Relaxed point defects in TaGe2 (P6222)

Each is one defect in a periodic cell, named by the atoms that it adds and removes. Nearby atoms may have rearranged, and its site needn't be the most stable one. Unless it was free, the lattice is the bulk crystal's, which may come from another functional.

Mo in place of one Ta atom (Ge48MoTa23), relaxed in r2SCAN:
72
Lattice="4.9704 8.609 0 4.9704 -8.609 0 0 0 -13.488" pbc="T T T"
Ge 4.983 -7.201 -13.479
Ge 4.964 -1.404 -13.479
Mo 2.489 0.002 -13.487
Ta 7.459 0.002 -13.487
Ta 4.974 4.306 -13.481
Ge 1.234 -0.683 -11.257
Ge 3.743 0.686 -11.257
Ta 6.2 -6.44 -11.228
Ge 3.712 -5.006 -11.241
Ge 6.236 -3.599 -11.241
Ta 3.748 -2.165 -11.228
Ge 6.194 -0.699 -11.238
Ge 8.724 0.703 -11.238
Ta 6.201 2.152 -11.245
Ge 3.708 3.594 -11.242
Ge 6.24 5.019 -11.242
Ta 3.747 6.461 -11.244
Ta 3.733 -6.455 -8.992
Ge 6.239 -5.005 -8.986
Ge 3.709 -3.6 -8.986
Ta 6.215 -2.15 -8.992
Ta 1.249 -2.146 -8.996
Ge 3.753 -0.701 -8.99
Ge 8.728 -0.703 -8.992
Ge 1.224 0.705 -8.991
Ge 6.191 0.707 -8.992
Ta 3.728 2.149 -8.996
Ge 6.239 3.6 -8.994
Ge 3.708 5.012 -8.994
Ge 4.975 -7.196 -6.743
Ta 4.974 -4.303 -6.739
Ge 2.489 -2.891 -6.743
Ge 7.459 -2.89 -6.743
Ge 4.972 -1.409 -6.742
Ta 2.489 0.002 -6.743
Ta 7.459 0.002 -6.743
Ge 4.973 1.413 -6.743
Ge 2.489 2.895 -6.743
Ge 7.459 2.894 -6.743
Ta 4.974 4.307 -6.746
Ge 4.976 7.2 -6.743
Ge 3.708 -5.008 -4.491
Ge 6.239 -3.596 -4.491
Ta 3.728 -2.145 -4.49
Ge 1.224 -0.7 -4.495
Ge 6.191 -0.703 -4.493
Ge 3.753 0.705 -4.495
Ge 8.728 0.707 -4.494
Ta 1.249 2.149 -4.49
Ta 6.215 2.154 -4.493
Ge 3.709 3.604 -4.5
Ge 6.239 5.009 -4.5
Ta 3.733 6.459 -4.494
Ta 3.748 2.169 -2.258
Ta 6.2 6.444 -2.257
Ta 3.746 -6.457 -2.241
Ge 6.24 -5.015 -2.243
Ge 3.708 -3.59 -2.243
Ta 6.201 -2.148 -2.241
Ge 3.744 -0.682 -2.228
Ge 8.724 -0.699 -2.248
Ge 1.234 0.687 -2.228
Ge 6.194 0.703 -2.248
Ge 6.236 3.603 -2.244
Ge 3.712 5.011 -2.245
Ta 4.974 -4.303 -0.005
Ge 2.489 -2.866 0.001
Ge 7.459 -2.892 0.001
Ge 4.964 1.408 -0.006
Ge 2.488 2.869 0.001
Ge 7.459 2.896 0.001
Ge 4.984 7.205 -0.006
